Relaxed structures from a DFT study of Hf on Si's site at the extrinsic stacking fault on (111) in Si (Fd-3m)

They can include metastable forms, forms that only their symmetry keeps from distorting, and reference structures, such as a clean host or a free molecule. Many lattices were held, and may come from another functional. Learned potentials proposed many of the starting structures, and made any amorphous part.

A periodic cell with the fault and a point defect at one site (1 Hf and 239 Si atoms), relaxed in r2SCAN:
240
Lattice="11.54 -6.6626 0 0 13.3252 0 0 0 31.4439" pbc="T T T"
Si 1.992 3.293 0.075
Si 3.718 -0.225 2.167
Si 5.902 3.558 2.166
Si 11.531 -6.655 2.338
Si 9.687 -3.326 2.348
Si 7.674 0.012 2.326
Si 9.64 3.321 2.33
Si 0.032 6.6 2.348
Si 3.836 6.667 2.338
Si 7.728 6.712 2.334
Si 1.898 9.941 2.334
Si 5.791 9.979 2.33
Si 2.208 3.167 2.457
Si 7.746 -4.409 3.12
Si 5.731 -1.117 3.089
Si 9.613 -1.108 3.12
Si 0.108 2.232 3.123
Si 11.539 2.16 3.12
Si 7.68 2.259 3.089
Si 1.968 5.453 3.123
Si 9.616 5.551 3.121
Si 5.802 5.662 3.131
Si 3.849 8.886 3.121
Si 1.846 12.134 3.13
Hf 4.486 1.853 3.388
Si 7.667 -4.416 5.476
Si 11.508 -4.431 5.478
Si 5.722 -1.078 5.461
Si 9.597 -1.098 5.475
Si 7.642 2.247 5.461
Si 11.506 2.231 5.476
Si 1.899 5.575 5.478
Si 5.756 5.573 5.487
Si 9.596 5.57 5.477
Si 3.821 8.894 5.477
Si 1.899 12.217 5.486
Si 3.682 2.317 5.742
Si 9.585 -5.532 6.266
Si 7.661 -2.188 6.254
Si 11.521 -2.209 6.267
Si 9.573 1.123 6.253
Si 5.702 1.15 6.275
Si 7.672 4.461 6.266
Si 11.511 4.452 6.269
Si 1.891 7.792 6.266
Si 5.747 7.795 6.269
Si 3.82 11.114 6.266
Si 1.821 1.084 6.352
Si 3.819 4.545 6.353
Si 3.823 -2.208 8.623
Si 7.664 -2.2 8.614
Si 11.514 -2.206 8.622
Si 5.74 1.128 8.633
Si 9.584 1.126 8.613
Si 7.671 4.456 8.623
Si 11.512 4.454 8.627
Si 1.897 7.791 8.624
Si 5.746 7.792 8.628
Si 9.588 7.787 8.624
Si 1.862 1.103 8.685
Si 3.823 4.498 8.685
Si 5.748 -3.313 9.409
Si 9.588 -3.315 9.401
Si 3.816 0.01 9.413
Si 7.667 0.016 9.409
Si 11.512 0.017 9.401
Si 1.895 3.348 9.415
Si 9.591 3.342 9.408
Si 5.746 3.354 9.413
Si 3.821 6.71 9.446
Si 7.667 6.677 9.409
Si 11.487 6.662 9.446
Si 1.898 10.01 9.409
Si 5.753 -3.319 11.763
Si 9.595 -3.32 11.757
Si 3.83 0.009 11.766
Si 7.674 0.01 11.763
Si 11.519 0.012 11.757
Si 1.902 3.343 11.766
Si 5.754 3.341 11.766
Si 9.597 3.339 11.763
Si 3.827 6.691 11.788
Si 7.673 6.672 11.763
Si 11.505 6.665 11.788
Si 1.904 10.007 11.763
Si 7.675 -4.432 12.55
Si 9.599 -1.1 12.548
Si 3.829 2.231 12.549
Si 11.522 2.231 12.549
Si 11.517 -4.431 12.551
Si 1.903 -1.1 12.553
Si 5.754 -1.1 12.553
Si 7.677 2.229 12.553
Si 1.902 5.566 12.551
Si 5.75 5.564 12.553
Si 9.587 5.555 12.565
Si 3.829 8.907 12.565
Si 7.684 -4.437 14.923
Si 11.528 -4.436 14.923
Si 1.914 -1.104 14.925
Si 5.762 -1.105 14.925
Si 9.608 -1.106 14.921
Si 3.837 2.226 14.922
Si 7.684 2.225 14.925
Si 11.531 2.226 14.923
Si 1.912 5.559 14.923
Si 5.76 5.557 14.925
Si 9.602 5.554 14.933
Si 3.838 8.895 14.933
Si 5.764 -3.325 15.714
Si 9.607 -3.326 15.71
Si 3.839 0.005 15.71
Si 7.686 0.004 15.711
Si 11.53 0.005 15.71
Si 1.913 3.336 15.707
Si 5.761 3.335 15.71
Si 9.607 3.333 15.714
Si 3.837 6.669 15.709
Si 7.682 6.668 15.714
Si 11.529 6.667 15.709
Si 1.912 10.001 15.714
Si 11.538 -6.661 18.059
Si 5.769 -3.329 18.063
Si 9.614 -3.33 18.06
Si 3.846 0.001 18.06
Si 7.692 0.001 18.061
Si 11.537 0.001 18.06
Si 1.921 3.333 18.057
Si 5.769 3.331 18.06
Si 9.615 3.331 18.063
Si 3.844 6.663 18.059
Si 7.69 6.664 18.063
Si 1.92 9.996 18.063
Si 9.615 -5.551 18.846
Si 3.845 -2.22 18.847
Si 7.693 -2.22 18.848
Si 1.923 1.112 18.843
Si 5.77 1.11 18.848
Si 9.616 1.11 18.848
Si -0.001 4.442 18.845
Si 3.846 4.441 18.843
Si 7.692 4.442 18.847
Si 11.538 4.443 18.847
Si 1.921 7.773 18.846
Si 5.767 7.774 18.847
Si 9.623 -5.554 21.218
Si 3.853 -2.225 21.22
Si 7.7 -2.224 21.22
Si 1.933 1.108 21.214
Si 5.779 1.105 21.222
Si 9.623 1.107 21.22
Si 0.006 4.438 21.218
Si 3.853 4.435 21.214
Si 7.699 4.438 21.22
Si 1.928 7.768 21.218
Si 5.775 7.769 21.218
Si 0.006 11.102 21.218
Si 5.778 -3.336 22.005
Si 9.624 -3.334 22.007
Si 0.011 -0.001 21.999
Si 3.855 -0.004 22.007
Si 7.704 -0.006 22.009
Si 1.931 3.327 22.004
Si 5.778 3.326 22.006
Si 9.625 3.327 22.005
Si 0.006 6.658 22.006
Si 3.853 6.654 21.998
Si 7.701 6.66 22.005
Si 1.93 9.989 22.005
Si 0.019 -0.002 24.347
Si 3.858 6.648 24.347
Si 9.628 -3.337 24.359
Si 3.861 -0.007 24.359
Si 7.711 -0.01 24.362
Si 1.935 3.325 24.356
Si 5.783 3.323 24.359
Si 9.631 3.326 24.357
Si 0.011 6.656 24.359
Si 7.706 6.658 24.356
Si 1.934 9.986 24.356
Si 5.782 9.985 24.357
Si 7.706 -4.448 25.143
Si 1.936 -1.118 25.138
Si 5.786 -1.119 25.139
Si 0.013 2.216 25.139
Si 3.859 2.214 25.141
Si 7.709 2.212 25.139
Si 1.934 5.544 25.138
Si 5.783 5.545 25.138
Si 9.639 5.552 25.125
Si 0.012 8.876 25.143
Si 3.859 8.865 25.124
Si 9.635 -1.121 25.154
Si 7.71 -4.45 27.498
Si 1.942 -1.122 27.492
Si 5.792 -1.124 27.492
Si 9.647 -1.128 27.514
Si 0.017 2.215 27.492
Si 3.86 2.214 27.495
Si 7.717 2.21 27.492
Si 1.937 5.542 27.492
Si 5.789 5.542 27.491
Si 9.652 5.555 27.472
Si 0.016 8.874 27.498
Si 3.862 8.852 27.472
Si 7.735 4.445 28.237
Si 3.866 11.068 28.238
Si 9.636 -5.558 28.281
Si 7.716 -2.231 28.287
Si 1.936 1.102 28.275
Si 5.788 1.101 28.269
Si 9.637 1.097 28.287
Si 0.035 4.422 28.309
Si 3.861 4.436 28.275
Si 1.939 7.76 28.28
Si 5.788 7.761 28.278
Si 0.02 11.096 28.278
Si 9.638 -5.556 30.638
Si 7.723 -2.233 30.644
Si 1.933 1.11 30.627
Si 5.791 1.099 30.623
Si 9.644 1.092 30.644
Si 3.853 4.435 30.627
Si 7.749 4.452 30.577
Si 1.937 7.757 30.638
Si 5.787 7.762 30.636
Si 0.02 11.096 30.636
Si 3.866 11.052 30.577
Si 0.066 4.404 30.675
Si 3.853 -0.056 31.307
Si 5.823 3.355 31.307
Si 5.792 -3.341 31.415
Si 9.654 -3.337 31.435
Si 0.017 -0.009 31.424
Si 7.708 -0.007 31.415
Si 9.637 3.319 31.414
Si 0.025 6.634 31.435
Si 3.864 6.654 31.424
Si 7.714 6.658 31.417
Si 1.939 9.979 31.417

A periodic cell with the fault and a point defect at one site (1 Hf and 239 Si atoms), relaxed in r2SCAN:
240
Lattice="11.54 -6.6626 0 0 13.3252 0 0 0 31.4439" pbc="T T T"
Hf 10.902 6.293 0.249
Si 5.787 -3.316 2.337
Si 9.626 -3.314 2.346
Si 3.874 0.007 2.337
Si 7.715 0.022 2.337
Si 5.785 3.34 2.334
Si 1.943 3.351 2.337
Si 9.66 3.36 2.321
Si 0.021 6.669 2.337
Si 3.877 6.67 2.337
Si 7.74 6.685 2.321
Si 1.944 9.993 2.346
Si 0.158 0.092 2.606
Si 7.71 -4.426 3.126
Si 5.798 -1.093 3.127
Si 9.636 -1.092 3.129
Si 3.861 2.229 3.126
Si 7.721 2.25 3.114
Si 1.952 5.568 3.127
Si 5.809 5.561 3.113
Si 9.679 5.588 3.137
Si 0.023 8.89 3.126
Si 3.872 8.89 3.129
Si 2.021 -1.14 3.213
Si 0.023 2.321 3.213
Si 7.714 -4.428 5.483
Si 1.982 -1.119 5.545
Si 5.796 -1.098 5.485
Si 9.639 -1.093 5.488
Si 3.87 2.235 5.481
Si 7.72 2.241 5.474
Si 0.022 2.277 5.546
Si 1.947 5.569 5.485
Si 5.8 5.566 5.474
Si 9.644 5.568 5.494
Si 0.022 8.895 5.483
Si 3.873 8.894 5.488
Si 9.639 -5.531 6.274
Si 3.898 -2.223 6.308
Si 7.718 -2.207 6.269
Si 1.95 1.126 6.276
Si 5.796 1.126 6.262
Si 9.637 1.127 6.269
Si 0.024 4.488 6.308
Si 3.873 4.457 6.262
Si 7.718 4.456 6.271
Si 1.947 7.788 6.269
Si 5.794 7.783 6.269
Si 0.029 11.113 6.274
Si 9.634 -5.541 8.628
Si 7.714 -2.21 8.625
Si 1.945 1.124 8.629
Si 5.792 1.124 8.619
Si 9.635 1.125 8.625
Si 3.868 4.455 8.619
Si 7.713 4.454 8.626
Si 1.943 7.787 8.625
Si 5.791 7.783 8.625
Si 0.018 11.115 8.628
Si 3.882 -2.217 8.652
Si 0.02 4.471 8.652
Si 5.801 -3.327 9.423
Si 9.637 -3.318 9.412
Si 0.02 0.012 9.408
Si 3.87 0.013 9.41
Si 7.712 0.012 9.407
Si 1.946 3.346 9.41
Si 5.789 3.343 9.406
Si 9.634 3.343 9.412
Si 0.019 6.688 9.423
Si 3.866 6.674 9.407
Si 7.712 6.673 9.412
Si 1.944 10.006 9.412
Si 5.79 -3.326 11.771
Si 9.631 -3.323 11.764
Si 0.014 0.009 11.761
Si 3.863 0.01 11.762
Si 7.707 0.009 11.76
Si 1.94 3.342 11.762
Si 5.784 3.341 11.759
Si 9.63 3.341 11.764
Si 0.014 6.679 11.771
Si 3.861 6.672 11.76
Si 7.707 6.671 11.763
Si 1.937 10.003 11.764
Si 1.938 -1.1 12.547
Si 5.785 -1.102 12.549
Si 9.63 -1.101 12.549
Si 0.015 2.23 12.547
Si 3.862 2.231 12.548
Si 7.706 2.23 12.548
Si 1.937 5.563 12.549
Si 5.783 5.56 12.548
Si 9.63 5.561 12.549
Si 3.861 8.892 12.549
Si 7.711 -4.436 12.556
Si 0.013 8.897 12.556
Si 7.701 -4.439 14.926
Si 1.93 -1.105 14.92
Si 5.777 -1.106 14.921
Si 9.623 -1.106 14.922
Si 0.008 2.225 14.92
Si 3.855 2.226 14.919
Si 7.7 2.226 14.921
Si 1.93 5.557 14.921
Si 5.777 5.557 14.921
Si 9.623 5.557 14.922
Si 0.005 8.89 14.926
Si 3.853 8.888 14.922
Si 5.776 -3.328 15.707
Si 9.623 -3.328 15.707
Si 0.006 0.004 15.707
Si 3.853 0.005 15.705
Si 7.699 0.004 15.707
Si 1.93 3.335 15.705
Si 5.776 3.335 15.707
Si 9.621 3.336 15.71
Si 0.006 6.667 15.707
Si 3.853 6.666 15.707
Si 7.699 6.665 15.71
Si 1.929 9.999 15.707
Si 5.769 -3.33 18.057
Si 9.616 -3.333 18.056
Si 0 0 18.057
Si 3.847 0.003 18.054
Si 7.693 0.001 18.057
Si 1.925 3.331 18.054
Si 5.769 3.331 18.057
Si 9.614 3.332 18.06
Si 0 6.662 18.057
Si 3.847 6.662 18.056
Si 7.692 6.661 18.06
Si 1.921 9.995 18.056
Si 3.843 -2.219 18.837
Si 7.692 -2.221 18.842
Si 1.922 1.11 18.842
Si 5.769 1.111 18.844
Si 9.615 1.109 18.843
Si 0 4.438 18.837
Si 3.846 4.441 18.844
Si 7.689 4.439 18.848
Si 11.537 4.441 18.844
Si 1.923 7.772 18.842
Si 5.768 7.773 18.842
Si 9.615 7.771 18.844
Si 7.683 -2.225 21.214
Si 11.532 -2.235 21.206
Si 1.915 1.105 21.215
Si 5.761 1.106 21.217
Si 9.607 1.102 21.215
Si 3.838 4.436 21.217
Si 7.677 4.432 21.221
Si 11.528 4.436 21.218
Si 1.914 7.766 21.214
Si 5.758 7.768 21.214
Si 9.606 7.765 21.218
Si 3.831 11.103 21.205
Si 9.606 -3.338 22
Si 3.837 -0.004 22.001
Si 7.683 -0.006 22.004
Si 11.531 -0.018 21.987
Si 1.915 3.325 22.001
Si 5.754 3.321 22.016
Si 9.603 3.323 22.002
Si 3.837 6.656 22.004
Si 7.68 6.654 22.002
Si 11.531 6.657 22.003
Si 1.913 9.987 22
Si 5.751 9.994 21.987
Si 11.525 -0.032 24.333
Si 5.735 9.996 24.333
Si 9.597 -3.343 24.352
Si 3.83 -0.008 24.353
Si 7.676 -0.01 24.358
Si 1.909 3.319 24.353
Si 5.74 3.313 24.374
Si 9.595 3.316 24.353
Si 3.83 6.651 24.358
Si 7.67 6.65 24.353
Si 11.526 6.654 24.356
Si 1.905 9.981 24.352
Si 11.526 -4.449 25.135
Si 5.751 -1.117 25.14
Si 9.599 -1.124 25.138
Si 7.671 2.209 25.146
Si 11.521 2.183 25.098
Si 1.909 5.537 25.14
Si 5.749 5.537 25.146
Si 9.599 5.541 25.13
Si 3.828 8.874 25.138
Si 7.652 8.885 25.098
Si 1.911 12.205 25.135
Si 3.812 2.2 25.168
Si 11.518 2.165 27.437
Si 7.635 8.89 27.437
Si 11.531 -4.452 27.488
Si 5.746 -1.117 27.498
Si 9.597 -1.126 27.495
Si 3.78 2.181 27.534
Si 7.661 2.205 27.503
Si 1.907 5.533 27.498
Si 5.741 5.53 27.503
Si 9.594 5.537 27.483
Si 3.825 8.872 27.495
Si 1.911 12.21 27.487
Si 11.531 4.381 28.168
Si 9.561 7.793 28.169
Si 7.67 -2.229 28.277
Si 11.52 -2.233 28.284
Si 5.731 1.101 28.294
Si 9.592 1.097 28.274
Si 3.82 4.411 28.294
Si 7.677 4.431 28.275
Si 1.906 7.755 28.277
Si 5.747 7.757 28.274
Si 3.827 11.092 28.284
Si 1.854 1.069 28.377
Si 9.48 -5.331 30.472
Si 0.124 10.874 30.472
Si 3.851 -2.217 30.642
Si 7.655 -2.175 30.638
Si 9.592 1.092 30.633
Si 0.006 4.442 30.642
Si 7.708 4.449 30.629
Si 1.945 7.715 30.638
Si 5.743 7.76 30.633
Si 5.697 1.112 30.651
Si 3.812 4.376 30.651
Si 1.639 0.945 30.759
Si 9.58 -3.226 31.434
Si 3.736 0.008 31.426
Si 7.637 0.029 31.425
Si 11.535 -0.002 31.425
Si 1.875 3.23 31.427
Si 5.77 3.331 31.424
Si 9.65 3.321 31.393
Si 3.844 6.598 31.425
Si 7.702 6.696 31.393
Si 1.997 9.909 31.434
Si 5.767 9.989 31.425

A periodic cell with the fault and a point defect at one site (1 Hf and 239 Si atoms), relaxed in r2SCAN:
240
Lattice="11.54 -6.6626 0 0 13.3252 0 0 0 31.4439" pbc="T T T"
Si 5.773 -3.333 2.339
Si 9.619 -3.333 2.338
Si 0.002 -0.001 2.339
Si 3.848 -0.001 2.338
Si 7.696 -0.001 2.338
Si 1.925 3.329 2.338
Si 5.772 3.33 2.339
Si 9.62 3.331 2.338
Si 0.002 6.662 2.339
Si 3.849 6.661 2.338
Si 7.697 6.662 2.338
Si 1.925 9.994 2.338
Si 7.697 -4.443 3.124
Si 1.925 -1.111 3.123
Si 5.772 -1.111 3.12
Si 9.619 -1.112 3.12
Si 0.002 2.219 3.124
Si 3.848 2.219 3.124
Si 7.696 2.22 3.12
Si 1.926 5.55 3.12
Si 5.773 5.551 3.12
Si 9.62 5.551 3.124
Si 0.002 8.884 3.123
Si 3.848 8.883 3.12
Si 7.697 -4.444 5.479
Si 1.925 -1.111 5.478
Si 5.771 -1.111 5.473
Si 9.619 -1.113 5.473
Si 0.002 2.219 5.478
Si 3.848 2.219 5.479
Si 7.697 2.22 5.473
Si 1.926 5.549 5.474
Si 5.773 5.552 5.473
Si 9.619 5.551 5.478
Si 0.002 8.884 5.478
Si 3.847 8.883 5.473
Si 9.621 -5.554 6.266
Si 3.849 -2.222 6.26
Si 7.693 -2.221 6.257
Si 1.924 1.108 6.266
Si 5.774 1.111 6.257
Si 9.619 1.107 6.256
Si 0.002 4.441 6.26
Si 3.851 4.442 6.257
Si 7.695 4.441 6.26
Si 1.925 7.769 6.257
Si 5.77 7.773 6.257
Si 0.002 11.105 6.266
Si 9.62 -5.554 8.623
Si 3.849 -2.222 8.614
Si 7.69 -2.219 8.609
Si 1.924 1.108 8.623
Si 5.777 1.113 8.61
Si 9.619 1.103 8.609
Si 0.002 4.441 8.614
Si 3.854 4.443 8.609
Si 7.695 4.44 8.614
Si 1.925 7.766 8.61
Si 5.767 7.775 8.609
Si 0.002 11.105 8.623
Si 5.771 -3.332 9.401
Si 9.612 -3.327 9.39
Si 0.002 -0.001 9.423
Si 3.856 0.002 9.391
Si 7.695 -0.001 9.399
Si 1.932 3.335 9.39
Si 5.773 3.331 9.401
Si 9.618 3.322 9.39
Si 0.002 6.66 9.401
Si 3.849 6.661 9.399
Si 7.688 6.664 9.39
Si 1.927 9.985 9.39
Si 9.607 -3.322 11.739
Si 3.863 0.003 11.739
Si 1.936 3.341 11.739
Si 9.614 3.315 11.739
Si 7.68 6.666 11.739
Si 1.929 9.977 11.739
Si 5.771 -3.332 11.756
Si 0.002 -0.001 11.791
Si 7.695 -0.001 11.753
Si 5.773 3.331 11.756
Si 0.002 6.66 11.756
Si 3.848 6.661 11.753
Si 7.695 -4.443 12.54
Si 1.958 -1.131 12.513
Si 5.777 -1.112 12.549
Si 9.616 -1.107 12.549
Si 3.848 2.22 12.54
Si 7.692 2.216 12.549
Si 0.002 2.257 12.513
Si 9.586 5.532 12.512
Si 1.927 5.556 12.549
Si 5.767 5.551 12.549
Si 0.002 8.883 12.54
Si 3.851 8.878 12.549
Si 9.39 5.419 14.849
Si 7.693 -4.441 14.914
Si 2.15 -1.241 14.851
Si 5.81 -1.118 14.924
Si 9.603 -1.074 14.923
Si 3.851 2.222 14.914
Si 7.67 2.189 14.924
Si 0.002 2.478 14.851
Si 5.733 5.546 14.924
Si 1.939 5.588 14.924
Si 0.002 8.88 14.914
Si 3.873 8.851 14.923
Hf 0 13.322 15.556
Si 5.772 -3.333 15.711
Si 9.58 -3.277 15.716
Si 3.916 0.005 15.716
Si 7.695 -0.001 15.722
Si 5.771 3.33 15.711
Si 9.589 3.269 15.716
Si 1.963 3.385 15.716
Si 0.001 6.663 15.711
Si 3.848 6.662 15.722
Si 7.627 6.667 15.716
Si 1.954 9.932 15.716
Si 5.776 -3.334 18.065
Si 9.618 -3.328 18.069
Si 3.852 -0.003 18.069
Si 7.695 -0.001 18.071
Si 1.925 3.335 18.069
Si 5.768 3.329 18.065
Si 9.615 3.328 18.069
Si 0.001 6.667 18.065
Si 3.848 6.662 18.071
Si 7.691 6.66 18.069
Si 1.929 9.991 18.069
Si 0.002 0 18.168
Si 9.604 -5.545 18.873
Si 3.852 -2.224 18.853
Si 7.695 -2.22 18.858
Si 1.939 1.118 18.874
Si 5.772 1.109 18.858
Si 9.617 1.109 18.858
Si 0.002 4.446 18.853
Si 3.848 4.442 18.858
Si 7.691 4.439 18.853
Si 1.926 7.772 18.858
Si 5.77 7.772 18.858
Si 0.001 11.087 18.873
Si 9.607 -5.546 21.244
Si 3.848 -2.221 21.228
Si 7.693 -2.22 21.232
Si 1.936 1.116 21.244
Si 5.773 1.111 21.231
Si 9.618 1.108 21.231
Si 0.002 4.441 21.228
Si 3.85 4.442 21.231
Si 7.695 4.441 21.228
Si 1.925 7.771 21.231
Si 5.77 7.773 21.232
Si 0.002 11.091 21.244
Si 5.771 -3.331 22.018
Si 9.617 -3.326 22.023
Si 0.002 0 22.01
Si 3.854 -0.002 22.023
Si 7.695 0 22.019
Si 1.927 3.336 22.023
Si 5.773 3.332 22.018
Si 9.614 3.327 22.023
Si 0.002 6.661 22.018
Si 3.848 6.662 22.019
Si 7.69 6.661 22.023
Si 1.929 9.99 22.023
Si 5.772 -3.332 24.371
Si 9.619 -3.329 24.374
Si 0.002 -0.001 24.364
Si 3.851 -0.003 24.374
Si 7.695 -0.001 24.371
Si 1.924 3.334 24.374
Si 5.772 3.331 24.37
Si 9.615 3.33 24.374
Si 0.002 6.662 24.371
Si 3.848 6.662 24.372
Si 7.693 6.66 24.374
Si 1.928 9.992 24.374
Si 7.695 -4.442 25.153
Si 1.925 -1.111 25.152
Si 5.773 -1.112 25.156
Si 9.619 -1.109 25.156
Si 0.002 2.22 25.152
Si 3.848 2.22 25.153
Si 7.693 2.219 25.156
Si 1.925 5.554 25.156
Si 5.77 5.551 25.156
Si 9.619 5.552 25.152
Si 0.002 8.883 25.153
Si 3.85 8.882 25.156
Si 7.695 -4.443 27.507
Si 1.925 -1.111 27.506
Si 5.773 -1.112 27.509
Si 9.619 -1.11 27.509
Si 0.002 2.22 27.506
Si 3.849 2.22 27.507
Si 7.694 2.22 27.509
Si 1.925 5.552 27.509
Si 5.771 5.551 27.509
Si 9.619 5.552 27.506
Si 0.002 8.883 27.507
Si 3.85 8.882 27.509
Si 9.619 -5.553 28.29
Si 3.849 -2.222 28.291
Si 7.696 -2.222 28.292
Si 1.925 1.11 28.29
Si 5.771 1.109 28.292
Si 9.619 1.111 28.292
Si 0.002 4.441 28.291
Si 3.848 4.44 28.292
Si 7.696 4.441 28.291
Si 1.925 7.773 28.292
Si 5.773 7.772 28.292
Si 0.002 11.104 28.29
Si 9.619 -5.553 30.644
Si 3.849 -2.222 30.645
Si 7.696 -2.222 30.645
Si 1.925 1.109 30.644
Si 5.772 1.109 30.645
Si 9.619 1.11 30.645
Si 0.002 4.441 30.645
Si 3.848 4.44 30.645
Si 7.696 4.441 30.645
Si 1.925 7.773 30.645
Si 5.773 7.772 30.645
Si 0.002 11.104 30.644
Si 5.773 -3.332 31.429
Si 9.619 -3.333 31.428
Si 0.002 -0.001 31.428
Si 3.848 -0.001 31.428
Si 7.696 -0.001 31.428
Si 1.925 3.33 31.428
Si 5.772 3.33 31.429
Si 9.619 3.331 31.428
Si 0.002 6.662 31.429
Si 3.849 6.662 31.428
Si 7.696 6.662 31.428
Si 1.925 9.994 31.428
